Relaxed structures from a DFT study of cyclo[C(CHCH3)CHCHCHCH] adsorbed on Al/Ni-terminated NiAl(110) precovered with 2.1 I per nm²

They can include metastable forms and reference structures, such as a clean host or a free molecule. Learned potentials proposed many of the starting structures, and made any amorphous part.

A slab (Al32C7H8I2Ni32), relaxed in rev-vdW-DF2 with the first 32 atoms held:
81
Lattice="9.9787 0 0 -3.3262 9.408 0 0 0 22.5" pbc="T T F"
Ni 0 0 6
Al 2.495 0 6
Ni 4.989 0 6
Al 7.484 0 6
Al -0.832 2.352 6
Ni 1.663 2.352 6
Al 4.158 2.352 6
Ni 6.652 2.352 6
Ni -1.663 4.704 6
Al 0.832 4.704 6
Ni 3.326 4.704 6
Al 5.821 4.704 6
Al -2.495 7.056 6
Ni 0 7.056 6
Al 2.495 7.056 6
Ni 4.989 7.056 6
Al 0.832 1.176 8.037
Ni 3.326 1.176 8.037
Al 5.821 1.176 8.037
Ni 8.316 1.176 8.037
Ni 0 3.528 8.037
Al 2.495 3.528 8.037
Ni 4.989 3.528 8.037
Al 7.484 3.528 8.037
Al -0.832 5.88 8.037
Ni 1.663 5.88 8.037
Al 4.158 5.88 8.037
Ni 6.653 5.88 8.037
Ni -1.663 8.232 8.037
Al 0.832 8.232 8.037
Ni 3.326 8.232 8.037
Al 5.821 8.232 8.037
Al 2.483 0.012 10.028
Ni 6.664 2.342 10.019
Al 4.138 2.353 10.012
Al 9.136 2.353 10.025
Al 5.796 4.719 10.033
Al -2.497 7.075 10.025
Ni -0.003 7.078 10.045
Ni 1.677 9.4 10.032
Ni -0.001 0.025 10.057
Ni 1.65 2.391 10.085
Al 0.824 4.704 10.081
Ni 8.29 4.701 10.056
Ni 4.973 7.049 10.103
Al 2.506 7.059 10.096
Al 4.137 9.4 10.079
Ni 3.27 4.694 10.2
Ni 3.329 1.195 11.942
Ni 4.96 3.485 11.905
Ni 8.32 1.194 12.001
Ni -0.076 3.486 11.986
Al -0.818 5.853 12.034
Ni 6.679 5.915 11.971
Ni 1.554 5.955 12.041
Ni -1.663 8.264 12.007
Al 5.782 8.289 12.038
Al 0.887 1.163 12.091
Al 5.788 1.217 12.092
Al 7.367 3.565 12.07
Al 0.796 8.311 12.062
Al 4.227 5.84 12.163
Ni 3.283 8.282 12.173
Al 2.482 3.494 12.379
C 1.633 6.433 14.094
C 2.256 7.777 14.086
C 3.675 7.613 14.191
I 8.863 2.482 14.286
C 2.694 5.467 14.294
C 3.951 6.173 14.278
I -2.345 6.959 14.285
C 2.536 4.026 14.424
H 0.651 6.279 14.547
H 1.743 8.651 14.498
H 4.333 8.37 14.619
H 4.858 5.774 14.73
H 4.605 3.426 14.799
H 1.514 3.779 14.751
H 3.401 2.21 15.235
C 3.6 3.292 15.231
H 3.627 3.643 16.279

A slab (Al32C7H8I2Ni32), relaxed in rev-vdW-DF2 with the first 32 atoms held:
81
Lattice="9.9787 0 0 -3.3262 9.408 0 0 0 22.5" pbc="T T F"
Ni 0 0 6
Al 2.495 0 6
Ni 4.989 0 6
Al 7.484 0 6
Al -0.832 2.352 6
Ni 1.663 2.352 6
Al 4.158 2.352 6
Ni 6.652 2.352 6
Ni -1.663 4.704 6
Al 0.832 4.704 6
Ni 3.326 4.704 6
Al 5.821 4.704 6
Al -2.495 7.056 6
Ni 0 7.056 6
Al 2.495 7.056 6
Ni 4.989 7.056 6
Al 0.832 1.176 8.037
Ni 3.326 1.176 8.037
Al 5.821 1.176 8.037
Ni 8.316 1.176 8.037
Ni 0 3.528 8.037
Al 2.495 3.528 8.037
Ni 4.989 3.528 8.037
Al 7.484 3.528 8.037
Al -0.832 5.88 8.037
Ni 1.663 5.88 8.037
Al 4.158 5.88 8.037
Ni 6.653 5.88 8.037
Ni -1.663 8.232 8.037
Al 0.832 8.232 8.037
Ni 3.326 8.232 8.037
Al 5.821 8.232 8.037
Al 2.5 0.008 10.014
Ni 9.976 0.004 9.993
Ni 1.671 2.335 10.033
Al 4.148 2.336 10.019
Al 2.518 7.061 10.021
Al 4.156 9.39 10.017
Al -0.821 2.376 10.093
Ni 6.635 2.358 10.061
Al 0.815 4.69 10.101
Ni 3.33 4.697 10.065
Al 5.858 4.706 10.092
Al -2.486 7.03 10.077
Ni 0.027 7.045 10.055
Ni 5.01 7.057 10.059
Ni 1.665 9.405 10.053
Ni -1.646 4.694 10.268
Ni 8.286 1.1 11.928
Ni -1.642 8.304 11.926
Ni 3.293 1.161 11.994
Ni 4.913 3.462 11.963
Al 4.244 5.847 12.048
Ni 1.752 5.949 11.978
Ni 3.34 8.243 12.003
Al 0.796 1.148 12.096
Al 5.859 1.124 12.088
Al 2.419 3.547 12.051
Al 0.795 8.278 12.079
Al 5.849 8.266 12.097
Ni 0.038 3.443 12.242
Al 7.436 3.439 12.183
Ni 6.666 5.933 12.156
Al -0.749 5.959 12.163
I 4.033 2.448 14.28
C 0.147 3.369 14.344
C 7.581 3.841 14.305
C -1.001 4.237 14.322
C 6.775 5.059 14.322
C -0.966 5.688 14.288
C 7.643 6.166 14.322
I 2.784 6.82 14.305
H 7.36 7.193 14.543
H 1.06 3.903 14.637
H 5.72 5.092 14.582
H 9.113 1.463 14.703
H 7.226 2.894 14.715
H -0.119 6.261 14.667
H 0.894 1.407 14.929
C 0.001 2.039 15.063
H -0.122 2.204 16.15

A slab (Al32C7H8I2Ni32), relaxed in rev-vdW-DF2 with the first 32 atoms held:
81
Lattice="9.9787 0 0 -3.3262 9.408 0 0 0 22.5" pbc="T T F"
Ni 0 0 6
Al 2.495 0 6
Ni 4.989 0 6
Al 7.484 0 6
Al -0.832 2.352 6
Ni 1.663 2.352 6
Al 4.158 2.352 6
Ni 6.652 2.352 6
Ni -1.663 4.704 6
Al 0.832 4.704 6
Ni 3.326 4.704 6
Al 5.821 4.704 6
Al -2.495 7.056 6
Ni 0 7.056 6
Al 2.495 7.056 6
Ni 4.989 7.056 6
Al 0.832 1.176 8.037
Ni 3.326 1.176 8.037
Al 5.821 1.176 8.037
Ni 8.316 1.176 8.037
Ni 0 3.528 8.037
Al 2.495 3.528 8.037
Ni 4.989 3.528 8.037
Al 7.484 3.528 8.037
Al -0.832 5.88 8.037
Ni 1.663 5.88 8.037
Al 4.158 5.88 8.037
Ni 6.653 5.88 8.037
Ni -1.663 8.232 8.037
Al 0.832 8.232 8.037
Ni 3.326 8.232 8.037
Al 5.821 8.232 8.037
Ni 4.98 0.021 10.018
Al -0.826 2.346 10.05
Ni 6.623 2.358 10.034
Al 0.834 4.725 10.029
Al 5.819 4.694 10.023
Al 2.486 7.058 10.033
Al 4.156 9.397 10.012
Al 2.489 0.02 10.104
Ni 1.656 2.342 10.103
Al 4.148 2.341 10.07
Ni 3.339 4.713 10.059
Ni 8.309 4.693 10.072
Ni 5.009 7.045 10.059
Ni -0.018 7.08 10.064
Al 7.473 7.066 10.075
Ni -3.321 9.39 10.187
Ni 8.26 1.114 11.943
Ni 3.331 8.259 11.949
Al 2.541 3.526 12.05
Ni 0.028 3.585 11.988
Ni 4.986 3.561 11.998
Ni 6.612 5.818 11.983
Al -0.889 5.92 12.048
Ni 1.675 5.899 12.014
Al 0.884 8.246 12.05
Al 5.819 1.16 12.106
Al 7.546 3.432 12.07
Al 4.103 5.947 12.1
Ni -1.65 8.215 12.091
Al 0.756 1.246 12.179
Ni 3.348 1.18 12.182
Al 5.784 8.207 12.245
C 3.143 1.008 14.233
C -1.83 8.379 14.219
C 1.814 0.389 14.271
I 6.037 4.437 14.289
I 0.562 4.99 14.311
C 0.571 1.094 14.445
C 6.721 8.26 14.503
C 9.508 0.134 14.648
H 3.085 2.045 14.596
H -1.123 7.617 14.556
H 0.495 2.152 14.684
H 1.046 8.632 14.67
H 6.224 7.327 14.762
H 8.469 0.372 14.873
C 4.213 0.259 15.02
H 5.188 0.767 14.953
H 3.933 0.201 16.089

A slab (Al32C7H8I2Ni32), relaxed in rev-vdW-DF2 with the first 32 atoms held:
81
Lattice="9.9787 0 0 -3.3262 9.408 0 0 0 22.5" pbc="T T F"
Ni 0 0 6
Al 2.495 0 6
Ni 4.989 0 6
Al 7.484 0 6
Al -0.832 2.352 6
Ni 1.663 2.352 6
Al 4.158 2.352 6
Ni 6.652 2.352 6
Ni -1.663 4.704 6
Al 0.832 4.704 6
Ni 3.326 4.704 6
Al 5.821 4.704 6
Al -2.495 7.056 6
Ni 0 7.056 6
Al 2.495 7.056 6
Ni 4.989 7.056 6
Al 0.832 1.176 8.037
Ni 3.326 1.176 8.037
Al 5.821 1.176 8.037
Ni 8.316 1.176 8.037
Ni 0 3.528 8.037
Al 2.495 3.528 8.037
Ni 4.989 3.528 8.037
Al 7.484 3.528 8.037
Al -0.832 5.88 8.037
Ni 1.663 5.88 8.037
Al 4.158 5.88 8.037
Ni 6.653 5.88 8.037
Ni -1.663 8.232 8.037
Al 0.832 8.232 8.037
Ni 3.326 8.232 8.037
Al 5.821 8.232 8.037
Ni -0.008 0.022 10.031
Al 7.495 0.008 10.034
Ni 1.655 2.345 10.039
Al 4.166 2.351 10.035
Al 5.813 4.701 10.033
Al -2.485 7.048 10.045
Al -0.817 9.401 10.011
Ni 1.692 9.394 10.03
Ni 6.661 2.342 10.052
Al -0.809 2.369 10.095
Ni -1.651 4.703 10.091
Ni 3.307 4.703 10.065
Ni 0.01 7.015 10.123
Al 2.479 7.043 10.08
Ni 5.002 7.079 10.061
Al 0.818 4.687 10.15
Ni -1.622 8.271 11.945
Ni 3.307 1.149 11.955
Ni 8.291 1.167 12.007
Al 2.538 3.472 12.037
Ni 4.991 3.512 12.014
Al 7.481 3.489 12.035
Al 4.15 5.924 12.026
Ni 6.645 5.868 11.992
Ni 3.358 8.267 11.983
Al 0.858 1.145 12.11
Al 5.744 1.194 12.094
Al 5.929 8.218 12.083
Al 0.841 8.263 12.101
Al -0.901 5.92 12.176
Ni 1.733 5.858 12.193
Ni -0.015 3.425 12.338
C 1.624 4.97 14.133
C 0.313 4.309 14.262
I 5.479 4.886 14.32
C 1.412 6.382 14.301
I 4.294 9.272 14.296
C 0.075 2.912 14.394
H 2.549 4.485 14.461
C -0.665 5.369 14.471
C 0.007 6.592 14.559
H 2.19 7.089 14.579
H 2.127 2.19 14.719
H 9.025 2.658 14.67
H -1.707 5.194 14.731
H -0.454 7.55 14.797
H 0.876 0.949 14.9
C 1.096 2.017 15.063
H 1.065 2.192 16.155

A slab (Al32I2Ni32), relaxed in rev-vdW-DF2 with the first 32 atoms held:
66
Lattice="9.9787 0 0 -3.3262 9.408 0 0 0 22.5" pbc="T T F"
Ni 0 0 6
Al 2.495 0 6
Ni 4.989 0 6
Al 7.484 0 6
Al -0.832 2.352 6
Ni 1.663 2.352 6
Al 4.158 2.352 6
Ni 6.652 2.352 6
Ni -1.663 4.704 6
Al 0.832 4.704 6
Ni 3.326 4.704 6
Al 5.821 4.704 6
Al -2.495 7.056 6
Ni 0 7.056 6
Al 2.495 7.056 6
Ni 4.989 7.056 6
Al 0.832 1.176 8.037
Ni 3.326 1.176 8.037
Al 5.821 1.176 8.037
Ni 8.316 1.176 8.037
Ni 0 3.528 8.037
Al 2.495 3.528 8.037
Ni 4.989 3.528 8.037
Al 7.484 3.528 8.037
Al -0.832 5.88 8.037
Ni 1.663 5.88 8.037
Al 4.158 5.88 8.037
Ni 6.653 5.88 8.037
Ni -1.663 8.232 8.037
Al 0.832 8.232 8.037
Ni 3.326 8.232 8.037
Al 5.821 8.232 8.037
Ni 4.99 0 10.023
Al 4.157 2.351 10.04
Ni 3.327 4.703 10.025
Al 2.497 7.056 10.039
Ni 0.001 -0.001 10.075
Al 2.501 0.001 10.059
Ni 6.662 2.334 10.053
Ni 1.653 2.37 10.051
Al 9.146 2.351 10.054
Ni -1.662 4.703 10.083
Al 0.839 4.704 10.059
Al 5.815 4.703 10.058
Ni 5.002 7.037 10.05
Al -2.492 7.055 10.055
Ni -0.008 7.073 10.052
Al 4.153 9.406 10.059
Ni 3.35 1.202 11.979
Ni 8.305 1.157 12.014
Ni 0.021 3.538 12.012
Ni 4.962 3.501 11.977
Ni 1.691 5.908 11.976
Ni 6.631 5.868 12.013
Ni 3.301 8.206 11.979
Ni -1.652 8.252 12.013
Al 0.899 1.163 12.092
Al 7.409 3.543 12.094
Al -0.755 5.865 12.093
Al 5.752 8.245 12.091
Al 5.801 1.156 12.155
Al 2.512 3.546 12.162
Al 4.14 5.862 12.161
Al 0.851 8.252 12.155
I 9.064 2.419 14.264
I -2.415 6.998 14.262
